Relaxed structures: R-3m CuAlO2(01-12) on P21/c Ca3WO6(001)

2 cells of CuAlO2(01-12) on 1 of Ca3WO6(001), with [2-1-10] along [100]; the film is strained by −1.2% and −2.6% in the plane and +1.3% along its normal. The learned potential PET-MAD placed the film on the substrate, for up to three pairs of terminations. DFT then relaxed up to 6 Å on each side of the interface, with the rest of the substrate held and the rest of the film rigid, and the same atoms of each slab alone.

The interface (16 Al, 15 Ca, 16 Cu, 62 O and 5 W atoms), relaxed in r2SCAN+rVV10:
114
Lattice="5.5181 0 0 0 5.8114 0 0 0 51.84" pbc="T T F"
O 0.948 4.418 6.772
O 1.636 1.131 7.302
Ca 2.792 3.073 7.342
W 0.288 5.799 7.741
O 4.601 1.487 7.935
O 4.194 4.713 8.047
Ca 3.065 0.414 9.402
O 0.895 5.412 9.412
Ca 5.452 3.156 9.461
O 2.243 2.666 9.646
O 3.798 4.499 10.941
O 4.402 1.844 11.022
W 2.839 2.919 11.456
Ca 0.091 5.791 11.53
O 1.284 3.922 11.878
O 1.936 1.302 12.04
O 3.485 3.217 13.268
Ca 0.178 2.558 13.417
Ca 2.752 5.464 13.514
O 4.964 0.311 13.662
O 0.994 4.208 14.891
O 1.647 1.016 15.053
W 0.073 0 15.457
Ca 2.833 2.906 15.457
O 4.019 4.796 15.861
O 4.671 1.604 16.023
O 0.702 5.5 17.252
Ca 2.913 0.348 17.401
Ca 5.487 3.253 17.497
O 2.18 2.595 17.646
O 3.729 4.51 18.874
O 4.381 1.89 19.036
Ca 0.049 0 19.441
W 2.808 2.906 19.441
O 1.235 3.922 19.845
O 1.887 1.302 20.007
O 3.424 3.22 21.241
Ca 0.119 2.554 21.349
Ca 2.683 5.474 21.502
O 4.919 0.296 21.597
O 0.863 4.15 22.874
O 1.547 1.05 23.086
W 5.468 0.005 23.426
Ca 2.797 2.948 23.45
O 3.837 4.892 23.765
O 4.58 1.622 23.982
O 0.562 5.39 25.13
Ca 0.163 3.207 25.186
Ca 2.674 0.442 25.266
O 2.29 2.791 25.737
O 0.899 1.142 27.293
O 3.68 1.069 27.282
Al 2.287 2.334 27.529
Cu 0.866 5.2 27.859
Cu 3.714 5.157 27.935
Al 5.038 2.008 28.008
O 3.706 3.344 28.271
O 0.855 3.389 28.251
O 2.279 1.795 29.658
O 5.043 1.752 29.772
Cu 2.276 0.037 30.185
Al 0.928 2.922 30.183
Al 3.635 2.908 30.196
Cu 5.047 5.8 30.273
O 5.039 4.035 30.727
O 2.283 4.081 30.724
O 0.908 2.431 32.053
O 3.654 2.43 32.055
Cu 0.901 0.662 32.588
Cu 3.661 0.662 32.588
Al 2.281 3.568 32.589
Al 5.04 3.568 32.589
O 0.902 4.717 33.127
O 3.662 4.717 33.127
O 2.281 3.094 34.44
O 5.04 3.094 34.44
Cu 2.281 1.337 34.976
Cu 5.04 1.337 34.976
Al 0.902 4.243 34.977
Al 3.661 4.243 34.977
O 2.282 5.392 35.515
O 5.041 5.392 35.515
O 0.901 3.768 36.828
O 3.66 3.768 36.828
Cu 0.901 2.012 37.365
Cu 3.661 2.012 37.365
Al 2.281 4.918 37.366
Al 5.04 4.918 37.366
O 0.902 0.256 37.903
O 3.662 0.256 37.903
O 2.281 4.443 39.217
O 5.04 4.443 39.217
Cu 2.281 2.687 39.753
Cu 5.04 2.687 39.753
Al 0.902 5.593 39.754
Al 3.661 5.593 39.754
O 2.281 0.919 40.289
O 5.04 0.919 40.289
O 0.901 5.108 41.612
O 3.66 5.108 41.612
Al 2.281 0.427 42.149
Al 5.04 0.427 42.149
Cu 0.902 3.352 42.125
Cu 3.662 3.352 42.125
O 0.902 1.583 42.626
O 3.661 1.583 42.626
O 2.279 0.015 44.088
O 5.038 0.015 44.088
Al 0.901 1.29 44.464
Al 3.66 1.29 44.464
Cu 2.281 4.027 44.558
Cu 5.04 4.027 44.558
O 2.28 2.257 45.07
O 5.04 2.257 45.07

The strained slab of R-3m CuAlO2(01-12) alone (16 Al, 16 Cu and 32 O atoms), relaxed in r2SCAN+rVV10:
64
Lattice="5.5181 0 0 0 5.8114 0 0 0 32" pbc="T T F"
O 0.9 1.142 7.1
O 3.659 1.142 7.101
Cu 0.9 5.191 7.639
Cu 3.659 5.191 7.639
Al 2.279 2.105 7.71
Al 5.038 2.106 7.71
O 0.9 3.385 8.086
O 3.659 3.385 8.086
O 2.28 1.807 9.536
O 5.039 1.807 9.536
Cu 2.28 0.04 10.048
Cu 5.039 0.04 10.048
Al 0.9 2.964 10.017
Al 3.659 2.964 10.017
O 2.28 4.091 10.555
O 5.039 4.091 10.556
O 0.9 2.463 11.876
O 3.659 2.463 11.876
Cu 0.9 0.695 12.416
Cu 3.659 0.695 12.416
Al 2.279 3.601 12.417
Al 5.038 3.601 12.417
O 0.901 4.75 12.954
O 3.66 4.75 12.954
O 2.279 3.126 14.268
O 5.038 3.126 14.268
Cu 2.279 1.37 14.804
Cu 5.038 1.37 14.804
Al 0.9 4.276 14.805
Al 3.659 4.276 14.805
O 2.28 5.425 15.343
O 5.039 5.425 15.343
O 0.899 3.801 16.656
O 3.658 3.801 16.656
Cu 0.9 2.045 17.192
Cu 3.659 2.045 17.192
Al 2.279 4.951 17.193
Al 5.038 4.951 17.193
O 0.901 0.289 17.731
O 3.66 0.289 17.731
O 2.279 4.476 19.044
O 5.038 4.476 19.044
Cu 2.279 2.72 19.581
Cu 5.038 2.72 19.581
Al 0.9 5.625 19.581
Al 3.659 5.625 19.581
O 2.28 0.952 20.117
O 5.039 0.952 20.117
O 0.899 5.141 21.44
O 3.659 5.141 21.44
Al 2.279 0.459 21.977
Al 5.038 0.459 21.977
Cu 0.901 3.385 21.953
Cu 3.66 3.385 21.953
O 0.9 1.616 22.453
O 3.659 1.616 22.453
O 2.278 0.048 23.915
O 5.037 0.048 23.915
Al 0.899 1.323 24.291
Al 3.658 1.323 24.291
Cu 2.279 4.059 24.385
Cu 5.038 4.059 24.385
O 2.279 2.289 24.898
O 5.038 2.289 24.898

The interface (16 Al, 15 Ca, 16 Cu, 62 O and 5 W atoms), relaxed in r2SCAN+rVV10:
114
Lattice="5.5181 0 0 0 5.8114 0 0 0 51.84" pbc="T T F"
O 0.672 5.48 6.725
O 2.389 2.595 7.047
Ca 2.68 0.311 7.066
Ca 0.253 3.37 7.09
O 3.769 4.553 8.341
O 4.558 1.985 8.524
W 2.929 2.909 8.847
Ca 0.073 0.022 8.853
O 1.299 3.881 9.23
O 2.031 1.234 9.33
O 3.476 3.202 10.675
Ca 0.183 2.562 10.801
Ca 2.757 5.456 10.9
O 4.964 0.319 11.06
O 0.994 4.208 12.277
O 1.647 1.016 12.439
W 0.073 0 12.844
Ca 2.833 2.906 12.844
O 4.019 4.796 13.248
O 4.671 1.604 13.41
O 0.702 5.5 14.639
Ca 2.913 0.348 14.787
Ca 5.487 3.253 14.884
O 2.18 2.595 15.032
O 3.729 4.51 16.261
O 4.381 1.89 16.423
Ca 0.049 0 16.827
W 2.808 2.906 16.827
O 1.235 3.922 17.232
O 1.887 1.302 17.394
O 3.436 3.217 18.622
Ca 0.129 2.558 18.771
Ca 2.703 5.464 18.867
O 4.915 0.311 19.016
O 0.945 4.208 20.244
O 1.613 1.008 20.395
W 0.041 0.017 20.826
Ca 2.778 2.9 20.76
O 3.986 4.758 21.238
O 4.595 1.614 21.317
O 0.618 5.598 22.614
Ca 2.921 0.342 22.692
Ca 5.389 3.314 22.842
O 1.984 2.448 22.954
O 4.156 1.841 24.214
O 3.752 4.504 24.264
W 2.661 3.053 24.572
O 1.133 4.038 24.802
Ca 5.354 0.06 25.172
O 2.324 2.101 26.064
O 3.864 0.223 27.249
O 0.982 0.215 27.284
Al 2.418 1.315 27.715
Cu 1.009 4.265 27.9
Cu 3.832 4.281 27.891
Al 5.175 1.21 28.031
O 1.006 2.467 28.384
O 3.821 2.473 28.364
O 2.421 0.847 29.669
O 5.172 0.825 29.796
Al 1.055 1.991 30.244
Al 3.777 1.992 30.246
Cu 2.417 4.899 30.226
Cu 5.176 4.871 30.299
O 2.417 3.136 30.791
O 5.174 3.111 30.799
O 1.043 1.482 32.099
O 3.788 1.482 32.101
Al 2.416 2.622 32.644
Al 5.175 2.622 32.644
Cu 1.036 5.527 32.643
Cu 3.795 5.527 32.643
O 1.037 3.771 33.181
O 3.796 3.771 33.181
O 2.415 2.147 34.495
O 5.175 2.147 34.495
Cu 2.416 0.391 35.031
Cu 5.175 0.391 35.031
Al 1.036 3.297 35.032
Al 3.795 3.297 35.032
O 2.417 4.446 35.57
O 5.176 4.446 35.57
O 1.036 2.822 36.883
O 3.795 2.822 36.883
Cu 1.036 1.066 37.419
Cu 3.795 1.066 37.419
Al 2.416 3.972 37.42
Al 5.175 3.972 37.42
O 1.037 5.121 37.958
O 3.796 5.121 37.958
O 2.415 3.497 39.271
O 5.175 3.497 39.271
Cu 2.416 1.741 39.808
Cu 5.175 1.741 39.808
Al 1.036 4.647 39.809
Al 3.795 4.647 39.809
O 2.416 5.785 40.344
O 5.175 5.785 40.344
O 1.036 4.162 41.667
O 3.795 4.162 41.667
Cu 1.037 2.406 42.18
Cu 3.796 2.406 42.18
Al 2.415 5.292 42.204
Al 5.174 5.292 42.204
O 1.036 0.637 42.681
O 3.795 0.637 42.681
O 2.414 4.88 44.142
O 5.173 4.88 44.142
Al 1.036 0.344 44.519
Al 3.795 0.344 44.519
Cu 2.415 3.08 44.612
Cu 5.175 3.08 44.612
O 2.415 1.311 45.125
O 5.174 1.311 45.125
